Relaxed structures: Fm-3m NaCl(110) on Cmce P(010)

2 cells of NaCl(110) on 3 of P(010), with [001] along [10-1]; the film is strained by +2.6% and −1.1% in the plane and −0.6% along its normal. The learned potential PET-MAD placed the film on the substrate, for up to three pairs of terminations. DFT then relaxed up to 6 Å on each side of the interface, with the rest of the substrate held and the rest of the film rigid, and the same atoms of each slab alone.

The interface (20 Cl, 20 Na and 60 P atoms), relaxed in r2SCAN+rVV10:
100
Lattice="3.2871 4.4837 0 -6.5743 4.4837 0 0 0 57.6" pbc="T T F"
P -0.008 0.436 6.793
P -1.651 1.893 6.8
P -3.295 4.92 6.793
P -0.008 4.92 6.793
P -4.939 6.376 6.8
P -1.651 6.376 6.8
P -1.651 2.674 8.89
P 1.636 2.674 8.89
P -3.296 4.137 8.886
P -0.009 4.137 8.886
P -1.651 7.158 8.89
P -3.296 8.621 8.886
P 0 1.855 12.105
P -4.931 4.871 12.105
P -1.644 4.871 12.105
P 1.644 4.871 12.105
P -3.287 6.339 12.105
P 0 6.339 12.105
P -3.287 2.629 14.216
P 0 2.629 14.216
P -4.931 4.097 14.216
P -1.644 4.097 14.216
P 1.644 4.097 14.216
P -3.287 7.112 14.216
P 0 0.387 17.435
P -1.644 1.855 17.435
P -3.287 4.871 17.435
P 0 4.871 17.435
P -4.931 6.339 17.435
P -1.644 6.339 17.435
P -1.644 2.629 19.546
P 1.644 2.629 19.546
P -3.287 4.097 19.546
P 0 4.097 19.546
P -1.644 7.112 19.546
P -3.287 8.58 19.546
P 0 1.855 22.765
P -4.931 4.871 22.765
P -1.644 4.871 22.765
P 1.644 4.871 22.765
P -3.287 6.339 22.765
P 0 6.339 22.765
P -3.287 2.629 24.876
P 0 2.629 24.876
P -4.931 4.097 24.876
P -1.644 4.097 24.876
P 1.644 4.097 24.876
P -3.287 7.112 24.876
P 0.009 0.403 28.033
P -1.639 1.886 28.009
P -3.276 4.882 28.105
P -0.001 4.895 28.109
P -4.916 6.356 28.084
P -1.639 6.369 28.139
P -1.639 2.597 30.137
P 1.672 2.655 30.199
P -3.251 4.112 30.218
P -0.002 4.081 30.213
P -1.657 7.175 30.245
P -3.298 8.654 30.166
Cl -1.897 2.627 33.317
Cl -5.224 4.679 33.296
Na -0.241 4.879 33.326
Na -3.596 6.903 33.34
Na -0.267 1.406 35.135
Na -3.566 3.657 35.192
Cl 1.37 3.653 35.152
Cl -1.914 5.894 35.206
Cl -1.913 2.52 37.157
Cl -5.203 4.789 37.159
Na -0.27 4.761 37.159
Na -3.558 7.031 37.16
Na -0.27 1.413 39.111
Na -3.557 3.655 39.111
Cl 1.373 3.655 39.111
Cl -1.914 5.897 39.111
Cl -1.914 2.534 41.062
Cl -5.201 4.776 41.062
Na -0.27 4.776 41.062
Na -3.557 7.018 41.062
Na -0.27 1.413 43.013
Na -3.557 3.655 43.013
Cl 1.373 3.655 43.013
Cl -1.914 5.897 43.013
Cl -1.914 2.534 44.964
Cl -5.201 4.776 44.964
Na -0.27 4.776 44.964
Na -3.557 7.018 44.964
Na -0.274 1.415 46.883
Na -3.561 3.657 46.883
Cl 1.374 3.655 46.931
Cl -1.913 5.897 46.931
Cl -1.914 2.538 48.847
Cl -5.201 4.78 48.847
Na -0.266 4.779 48.94
Na -3.554 7.021 48.94
Na -0.272 1.418 50.639
Na -3.559 3.66 50.639
Cl 1.375 3.656 50.838
Cl -1.912 5.898 50.838

The strained slab of Fm-3m NaCl(110) alone (20 Cl and 20 Na atoms), relaxed in r2SCAN+rVV10:
40
Lattice="3.2871 4.4837 0 -6.5743 4.4837 0 0 0 30.72" pbc="T T F"
Cl -1.906 2.539 6.558
Cl -5.2 4.771 6.558
Na -0.263 4.79 6.753
Na -3.563 7.012 6.753
Na -3.551 3.655 8.447
Na -0.265 1.413 8.452
Cl 1.375 3.658 8.551
Cl -1.912 5.899 8.55
Cl -1.909 2.534 10.472
Cl -5.196 4.778 10.47
Na -0.268 4.779 10.516
Na -3.556 7.02 10.514
Na -0.266 1.416 12.435
Na -3.553 3.657 12.435
Cl 1.378 3.657 12.435
Cl -1.909 5.899 12.435
Cl -1.909 2.537 14.386
Cl -5.196 4.778 14.386
Na -0.266 4.778 14.386
Na -3.553 7.02 14.386
Na -0.266 1.416 16.337
Na -3.553 3.657 16.337
Cl 1.378 3.657 16.337
Cl -1.909 5.899 16.337
Cl -1.909 2.537 18.288
Cl -5.196 4.778 18.288
Na -0.266 4.778 18.288
Na -3.553 7.02 18.288
Na -0.269 1.417 20.208
Na -3.556 3.659 20.208
Cl 1.379 3.658 20.255
Cl -1.908 5.9 20.255
Cl -1.909 2.541 22.171
Cl -5.197 4.782 22.171
Na -0.262 4.782 22.264
Na -3.549 7.024 22.264
Na -0.268 1.421 23.963
Na -3.555 3.663 23.963
Cl 1.38 3.659 24.162
Cl -1.907 5.901 24.162
